Relaxed crystal structures

HgCN5H2 (P21/c), relaxed in r2SCAN+rVV10:
{"group": "P2_1/c", "cell": {"a": 5.073, "b": 13.016, "c": 6.613, "beta": 104.12}, "sites": [["Hg", "4e", 0.0498, 0.0948, 0.031], ["C", "4e", 0.4349, 0.7218, 0.2381], ["N", "4e", 0.2422, 0.1726, 0.6271], ["N", "4e", 0.3063, 0.2265, 0.1504], ["N", "4e", 0.2864, 0.6347, 0.1874], ["N", "4e", 0.3406, 0.6828, 0.6942], ["N", "4e", 0.4519, 0.1193, 0.7199], ["H", "4e", 0.1215, 0.6406, 0.0631], ["H", "4e", 0.3904, 0.5675, 0.1956]]}

RbCN3H4 (Pnma), relaxed in r2SCAN+rVV10:
{"group": "Pnma", "cell": {"a": 6.871, "b": 6.976, "c": 7.408}, "sites": [["Rb", "4c", 0.0261, 0.25, 0.074], ["C", "4c", 0.1424, 0.25, 0.6275], ["N", "4c", 0.0198, 0.25, 0.48], ["N", "8d", 0.1969, 0.0765, 0.6861], ["H", "8d", 0.0476, 0.6262, 0.56], ["H", "8d", 0.2031, 0.593, 0.2866]]}

K2Pt(CN)4 (Pccn), relaxed in r2SCAN+rVV10:
{"group": "Pccn", "cell": {"a": 9.079, "b": 13.672, "c": 6.646}, "sites": [["K", "8e", 0.1408, 0.603, 0.2041], ["Pt", "4c", 0.25, 0.25, 0.396], ["C", "8e", 0.0409, 0.2084, 0.9001], ["C", "8e", 0.1942, 0.1104, 0.3929], ["N", "8e", 0.0822, 0.6846, 0.5939], ["N", "8e", 0.162, 0.028, 0.3872]]}
